Relaxed structures from a DFT study of rutile TiO2 with 2 Y for Ti and 1 O vacancy in 8 formula units; lowest arrangement found, (101) film clamped to the lattice of SnO2

They can include metastable forms, forms that only their symmetry keeps from distorting, and reference structures, such as a clean host or a free molecule. Many lattices were held, and may come from another functional. Learned potentials proposed many of the starting structures, and made any amorphous part.

A crystal, started in the rutile structure (15 O, 6 Ti and 2 Y atoms), relaxed in PBEsol while clamped as a (101) film:
23
Lattice="5.0481 5.0347 -0.0974 4.5216 -4.508 -0.0975 -4.8118 -0.2629 -6.1434" pbc="T T T"
O 1.227 -3.22 -6.266
Y 4.594 0.147 -6.33
O 1.534 1.524 -6.262
Y -0.139 -0.155 -6.231
O -1.749 -1.713 -6.123
Ti 2.07 -2.43 -4.942
Ti 2.573 2.601 -4.615
O 1.026 -0.893 -4.475
O -0.921 0.999 -4.465
O 3.834 1.145 -4.527
O 1.131 3.865 -4.483
Ti 5.104 0.596 -3.214
O 3.396 3.406 -3.162
O 1.346 -3.153 -3.143
Ti 0.282 0.3 -3.113
O 1.555 1.566 -3.145
O 5.66 -0.66 -1.891
O 3.621 -3.453 -1.842
O 0.997 -0.892 -1.753
O 3.868 1.15 -1.84
Ti 2.596 2.584 -1.713
Ti 2.078 -2.419 -1.369
O 3.318 3.314 -0.107

A crystal, started in the rutile structure (15 O, 6 Ti and 2 Y atoms), relaxed in r2SCAN+rVV10 while clamped as a (101) film:
23
Lattice="5.0155 5.0023 -0.0673 4.5084 -4.4964 -0.0674 -4.7872 -0.2512 -6.2119" pbc="T T T"
O 1.237 -3.209 -6.284
Y -0.132 -0.137 -6.268
Y 4.592 0.146 -6.338
O 1.521 1.52 -6.298
O -1.734 -1.7 -6.161
Ti 2.071 -2.415 -4.952
Ti 2.562 2.586 -4.622
O 1.028 -0.887 -4.498
O -0.912 1.016 -4.493
O 3.803 1.123 -4.528
O 1.108 3.828 -4.499
O 1.335 -3.152 -3.151
Ti 5.063 0.568 -3.201
O 1.542 1.552 -3.153
O 3.394 3.403 -3.167
Ti 0.272 0.288 -3.131
O 5.625 -0.68 -1.867
O 3.612 -3.442 -1.826
O 1.011 -0.886 -1.764
O 3.83 1.125 -1.829
Ti 2.582 2.575 -1.712
Ti 2.078 -2.408 -1.369
O 3.3 3.298 -0.105

A crystal, started in the rutile structure (15 O, 6 Ti and 2 Y atoms), relaxed in LDA while clamped as a (101) film:
23
Lattice="4.9755 4.9683 -0.099 4.4918 -4.4848 -0.0991 -4.7479 -0.2408 -6.0978" pbc="T T T"
Y 4.559 0.139 -6.288
Y -0.111 -0.15 -6.188
O 1.528 1.501 -6.201
O -1.707 -1.688 -6.082
Ti 2.069 -2.416 -4.909
Ti 2.541 2.566 -4.581
O 3.796 1.122 -4.494
O 1.117 3.828 -4.451
O 1.027 -0.895 -4.438
O -0.915 0.982 -4.437
Ti 5.053 0.57 -3.194
O 1.359 -3.118 -3.123
Ti 0.266 0.277 -3.091
O 1.537 1.545 -3.126
O 3.368 3.374 -3.138
O 5.61 -0.679 -1.886
O 3.594 -3.436 -1.835
O 3.829 1.126 -1.83
O 0.987 -0.894 -1.738
Ti 2.558 2.544 -1.7
Ti 2.068 -2.402 -1.358
O 5.982 -2.951 -0.147
O 3.273 3.273 -0.099
